Relaxed structures: R-3m PdCoO2(01-15) on Fm-3m Mg2Sn(111)

3 cells of PdCoO2(01-15) on 3 of Mg2Sn(111), with [3-411] along [1-21]; the film is strained by −0.4% and −2.4% in the plane and +1.0% along its normal. The learned potential PET-MAD placed the film on the substrate, for up to three pairs of terminations. DFT then relaxed up to 6 Å on each side of the interface, with the rest of the substrate held and the rest of the film rigid, and the same atoms of each slab alone.

The interface (18 Co, 36 Mg, 36 O, 18 Pd and 18 Sn atoms), relaxed in r2SCAN+rVV10:
126
Lattice="0 8.2516 0 -7.1461 -4.1258 0 0 0 48" pbc="T T F"
Mg -4.762 -0.001 7.213
Mg -7.144 4.125 7.213
Mg -2.38 4.125 7.213
Sn -2.382 1.374 7.863
Sn -4.764 5.499 7.863
Sn 0 5.499 7.863
Mg -7.143 -1.377 8.952
Mg -4.761 2.749 8.952
Mg -2.379 6.875 8.952
Mg -7.143 1.374 10.836
Mg -2.379 1.374 10.836
Mg -4.761 5.5 10.836
Sn -2.382 -1.375 11.842
Sn -4.764 2.75 11.842
Sn 0 2.751 11.842
Mg -4.764 0 12.814
Mg 0 0 12.814
Mg -2.382 4.126 12.814
Mg -2.382 -1.375 14.759
Mg -4.764 2.75 14.759
Mg 0 2.751 14.759
Sn -4.764 0 15.732
Sn 0 0 15.732
Sn -2.382 4.126 15.732
Mg -4.764 -2.751 16.704
Mg -2.382 1.375 16.704
Mg 0 5.501 16.704
Mg -4.764 0 18.649
Mg 0 0 18.649
Mg -2.382 4.126 18.649
Sn -4.764 -2.751 19.622
Sn -2.382 1.375 19.622
Sn 0 5.501 19.622
Mg -2.382 -1.375 20.594
Mg -4.764 2.75 20.594
Mg 0 2.751 20.594
Mg -4.764 -2.751 22.539
Mg -2.382 1.375 22.539
Mg 0 5.501 22.539
Sn -2.382 -1.375 23.511
Sn -4.764 2.75 23.511
Sn 0 2.75 23.511
Mg -7.127 4.123 24.407
Mg -4.772 0.076 24.578
Mg -2.424 4.045 24.551
Mg -2.628 6.666 26.332
Mg -7.111 -1.196 26.356
Mg -4.929 2.862 26.694
Sn -0.238 0.216 27.188
Sn -2.446 3.942 27.554
Sn -4.827 0.105 27.724
Mg -0.228 5.649 28.425
Pd -2.374 -0.504 28.589
Mg -4.76 5.467 28.755
Pd -3.717 2.122 29.23
Mg -0.724 2.102 29.337
Pd -6.229 3.561 29.399
O -5.955 -1.694 30.224
O -1.133 3.814 30.331
O -3.617 5.289 30.374
Co -4.096 -1.156 30.532
Co -6.443 0.125 30.469
Co -1.813 5.587 30.53
O -7.098 1.879 30.572
O -2.297 -0.856 30.699
O -4.642 0.626 30.659
Pd -4.387 3.863 31.526
Pd -6.747 -3.038 31.554
Pd -2.005 2.477 31.574
O -4.093 -1.132 32.43
O -6.463 0.23 32.391
O -1.693 5.726 32.41
Co -4.644 0.654 32.542
Co -7.026 2.005 32.517
Co -2.26 -0.738 32.564
O -2.824 1.049 32.697
O -5.203 2.432 32.669
O -0.435 7.921 32.686
Pd -4.895 -2.537 33.574
Pd -0.127 2.961 33.558
Pd -2.514 4.337 33.564
O -2.207 -0.632 34.449
O -4.594 0.741 34.439
O -6.972 2.111 34.416
Co -2.768 1.151 34.578
Co -5.15 2.526 34.567
Co -0.382 8.024 34.572
O -0.941 1.557 34.713
O -3.328 2.935 34.714
O -5.707 4.306 34.714
Pd -5.404 -0.669 35.588
Pd -0.64 4.832 35.588
Pd -3.022 6.207 35.588
O -0.326 -0.123 36.456
O -2.708 1.252 36.456
O -5.09 2.627 36.456
Co -0.885 1.66 36.61
Co -3.267 3.035 36.61
Co -5.649 4.41 36.61
O -6.21 -2.067 36.746
O -1.446 3.434 36.746
O -3.828 4.81 36.746
Pd -3.516 -0.149 37.602
Pd -5.898 1.226 37.602
Pd -1.134 6.728 37.602
O -0.826 1.763 38.507
O -3.208 3.138 38.507
O -5.59 4.513 38.507
Co -6.149 -1.955 38.656
Co -1.385 3.546 38.656
Co -3.767 4.921 38.656
O -4.328 -1.555 38.751
O -6.71 -0.18 38.751
O -1.946 5.321 38.751
Pd -1.664 0.311 39.611
Pd -4.046 1.686 39.611
Pd -6.428 3.061 39.611
O -6.044 -1.772 40.519
O -1.28 3.729 40.519
O -3.662 5.104 40.519
Co -4.226 -1.371 40.567
Co -6.608 0.004 40.567
Co -1.844 5.505 40.567
O -2.44 -1.032 40.8
O -4.822 0.343 40.8
O -0.058 5.844 40.8

The strained slab of R-3m PdCoO2(01-15) alone (18 Co, 36 O and 18 Pd atoms), relaxed in r2SCAN+rVV10:
72
Lattice="0 8.2516 0 -7.1461 -4.1258 0 0 0 25.6" pbc="T T F"
Pd -1.518 0.663 7.213
Pd -3.9 2.038 7.213
Pd -6.282 3.413 7.213
O -6.02 -1.632 7.932
O -1.255 3.869 7.932
O -3.638 5.244 7.932
Co -4.235 -1.292 8.134
Co -6.617 0.083 8.133
Co -1.853 5.585 8.134
O -2.396 -0.857 8.201
O -4.778 0.518 8.201
O -0.014 6.019 8.201
Pd -6.797 -2.978 9.139
Pd -2.033 2.522 9.139
Pd -4.415 3.898 9.139
O -4.13 -1.111 9.976
O -6.512 0.265 9.976
O -1.748 5.766 9.976
Co -2.308 -0.705 10.106
Co -4.69 0.671 10.106
Co -7.072 2.046 10.106
O -2.865 1.081 10.253
O -5.247 2.456 10.253
O -0.483 7.957 10.253
Pd -4.938 -2.512 11.134
Pd -0.174 2.989 11.134
Pd -2.556 4.365 11.134
O -2.249 -0.605 11.997
O -4.631 0.77 11.998
O -7.013 2.146 11.997
Co -0.425 -0.196 12.141
Co -2.807 1.179 12.141
Co -5.189 2.554 12.141
O -0.983 1.588 12.285
O -3.365 2.963 12.285
O -5.747 4.339 12.285
Pd -5.442 -0.635 13.159
Pd -0.677 4.866 13.159
Pd -3.059 6.241 13.159
O -0.363 -0.09 14.026
O -2.745 1.286 14.026
O -5.127 2.661 14.026
Co -0.922 1.694 14.181
Co -3.304 3.069 14.181
Co -5.686 4.444 14.181
O -6.248 -2.033 14.316
O -1.484 3.468 14.316
O -3.866 4.843 14.316
Pd -3.554 -0.115 15.172
Pd -5.936 1.26 15.172
Pd -1.172 6.761 15.172
O -0.863 1.797 16.078
O -3.245 3.172 16.078
O -5.627 4.547 16.078
Co -6.187 -1.921 16.226
Co -1.423 3.58 16.226
Co -3.805 4.955 16.226
O -4.366 -1.521 16.321
O -6.748 -0.146 16.321
O -1.984 5.355 16.321
Pd -1.701 0.345 17.182
Pd -4.083 1.72 17.182
Pd -6.465 3.095 17.182
O -6.082 -1.739 18.089
Co -4.263 -1.337 18.138
Co -6.645 0.038 18.138
O -1.317 3.762 18.089
O -3.7 5.138 18.089
Co -1.881 5.539 18.138
O -2.477 -0.999 18.371
O -4.859 0.377 18.371
O -0.095 5.878 18.371

The interface (18 Co, 36 Mg, 36 O, 18 Pd and 18 Sn atoms), relaxed in r2SCAN+rVV10:
126
Lattice="0 8.2516 0 -7.1461 -4.1258 0 0 0 48" pbc="T T F"
Mg -4.762 -0.001 7.076
Mg -7.144 4.125 7.076
Mg -2.38 4.125 7.076
Sn -2.382 1.374 7.726
Sn -4.764 5.499 7.726
Sn 0 5.499 7.726
Mg -7.143 -1.377 8.815
Mg -4.761 2.749 8.815
Mg -2.379 6.875 8.815
Mg -7.143 1.374 10.699
Mg -2.379 1.374 10.699
Mg -4.761 5.5 10.699
Sn -2.382 -1.375 11.705
Sn -4.764 2.75 11.705
Sn 0 2.751 11.705
Mg -4.764 0 12.677
Mg 0 0 12.677
Mg -2.382 4.126 12.677
Mg -2.382 -1.375 14.622
Mg -4.764 2.75 14.622
Mg 0 2.751 14.622
Sn -4.764 0 15.595
Sn 0 0 15.595
Sn -2.382 4.126 15.595
Mg -4.764 -2.751 16.567
Mg -2.382 1.375 16.567
Mg 0 5.501 16.567
Mg -4.764 0 18.512
Mg 0 0 18.512
Mg -2.382 4.126 18.512
Sn -4.764 -2.751 19.485
Sn -2.382 1.375 19.485
Sn 0 5.501 19.485
Mg -2.382 -1.375 20.457
Mg -4.764 2.75 20.457
Mg 0 2.751 20.457
Mg -4.764 -2.751 22.402
Mg -2.382 1.375 22.402
Mg 0 5.501 22.402
Sn -2.382 -1.375 23.374
Sn -4.764 2.75 23.374
Sn 0 2.75 23.374
Mg -4.742 -0.009 24.252
Mg -2.371 4.15 24.316
Mg -7.138 4.115 24.384
Mg -7.107 -1.206 26.336
Mg -2.348 -1.036 26.378
Mg -4.67 3.019 26.362
Sn -2.424 4.438 27.109
Sn -7.055 -3.868 27.233
Sn -4.679 0.297 27.413
Mg -0.121 5.7 27.835
Mg -4.619 5.162 28.908
Mg -1.334 2.764 29.186
O -4.398 0.135 29.576
O -1.961 7.061 29.617
O -6.736 1.61 29.672
Co -4.921 1.943 29.775
Co -0.156 7.528 29.756
Co -2.581 0.485 29.855
O -3.088 2.33 29.928
O -0.766 1.045 29.976
O -5.443 3.76 29.954
Pd -5.2 -1.23 30.804
Pd -2.736 5.699 30.837
Pd -0.365 4.375 30.917
O -2.499 0.68 31.718
O -4.865 2.054 31.695
O -0.108 7.56 31.719
Co -3.053 2.46 31.836
Co -5.428 3.831 31.843
Co -0.673 1.082 31.859
O -5.992 -2.632 31.989
O -1.217 2.887 31.989
O -3.594 4.256 31.98
Pd -3.305 -0.723 32.862
Pd -5.659 0.666 32.884
Pd -0.906 6.184 32.902
O -0.605 1.191 33.748
O -2.989 2.566 33.733
O -5.37 3.938 33.737
Co -5.927 -2.528 33.88
Co -1.164 2.976 33.881
Co -3.546 4.349 33.875
O -4.104 -2.119 34.025
O -6.482 -0.739 34.031
O -1.721 4.763 34.031
Pd -1.416 -0.215 34.897
Pd -3.798 1.161 34.897
Pd -6.18 2.536 34.897
O -5.867 -2.421 35.772
O -1.103 3.08 35.772
O -3.485 4.455 35.772
Co -4.044 -2.013 35.916
Co -6.426 -0.637 35.916
Co -1.662 4.864 35.916
O -4.602 -0.231 36.069
O -6.984 1.144 36.069
O -2.22 6.645 36.069
Pd -6.676 -3.825 36.918
Pd -1.912 1.677 36.918
Pd -4.294 3.052 36.918
O -3.984 -1.909 37.803
O -6.366 -0.534 37.803
O -1.602 4.967 37.803
Co -4.543 -0.126 37.961
Co -6.925 1.25 37.961
Co -2.161 6.751 37.961
O -2.716 0.284 38.097
O -5.098 1.66 38.097
O -0.334 7.161 38.097
Pd -0.057 2.143 38.916
Pd -2.439 3.518 38.916
Pd -4.821 4.893 38.916
O -4.454 0.032 39.864
Co -2.614 0.471 39.944
O -6.836 1.407 39.864
Co -4.996 1.846 39.944
O -2.072 6.908 39.864
Co -0.232 7.347 39.944
O -0.827 0.812 40.163
O -3.209 2.187 40.163
O -5.591 3.563 40.163
Pd -5.341 -1.518 40.824
Pd -0.578 3.984 40.824
Pd -2.959 5.359 40.824

The strained slab of R-3m PdCoO2(01-15) alone (18 Co, 36 O and 18 Pd atoms), relaxed in r2SCAN+rVV10:
72
Lattice="0 8.2516 0 -7.1461 -4.1258 0 0 0 25.6" pbc="T T F"
O -1.888 -0.922 7.264
O -4.27 0.453 7.264
O -6.652 1.829 7.264
Co -2.485 0.795 7.469
O -0.661 1.204 7.52
Co -4.867 2.17 7.469
O -3.043 2.579 7.521
O -5.425 3.954 7.521
Co -0.103 7.671 7.469
Pd -5.052 -0.901 8.434
Pd -0.288 4.6 8.434
Pd -2.67 5.976 8.434
O -2.392 0.955 9.291
O -4.774 2.33 9.291
O -0.01 7.831 9.291
Co -0.569 1.362 9.383
Co -2.951 2.737 9.383
Co -5.333 4.112 9.383
O -5.891 -2.355 9.536
O -1.127 3.146 9.536
O -3.509 4.521 9.536
Pd -3.2 -0.446 10.434
Pd -5.583 0.929 10.434
Pd -0.818 6.43 10.434
O -0.511 1.461 11.293
O -2.893 2.837 11.293
O -5.275 4.212 11.293
Co -5.836 -2.261 11.425
Co -1.072 3.24 11.425
Co -3.454 4.615 11.425
O -4.01 -1.85 11.575
O -6.392 -0.474 11.575
O -1.628 5.027 11.576
Pd -1.319 0.059 12.445
Pd -3.701 1.434 12.445
Pd -6.083 2.809 12.445
O -5.77 -2.148 13.32
O -1.006 3.353 13.32
O -3.388 4.728 13.32
Co -3.947 -1.739 13.464
Co -6.329 -0.364 13.464
Co -1.565 5.137 13.464
O -4.505 0.042 13.617
O -6.887 1.417 13.617
O -2.123 6.918 13.617
Pd -6.579 -3.551 14.466
Pd -1.815 1.95 14.466
Pd -4.197 3.325 14.466
O -3.887 -1.636 15.351
O -6.269 -0.261 15.351
O -1.505 5.24 15.351
Co -4.446 0.148 15.51
Co -6.827 1.523 15.51
Co -2.063 7.024 15.51
O -2.619 0.558 15.645
O -5.001 1.933 15.645
O -0.237 7.434 15.645
Pd -7.106 -1.71 16.464
Pd -2.342 3.791 16.464
Pd -4.724 5.167 16.464
O -1.975 -1.07 17.412
O -4.357 0.305 17.412
O -6.739 1.681 17.412
Co -2.517 0.744 17.492
Co -4.899 2.119 17.492
Co -0.135 7.62 17.492
O -0.73 1.085 17.711
O -3.112 2.46 17.711
O -5.494 3.836 17.711
Pd -5.244 -1.244 18.372
Pd -0.48 4.257 18.372
Pd -2.862 5.632 18.372
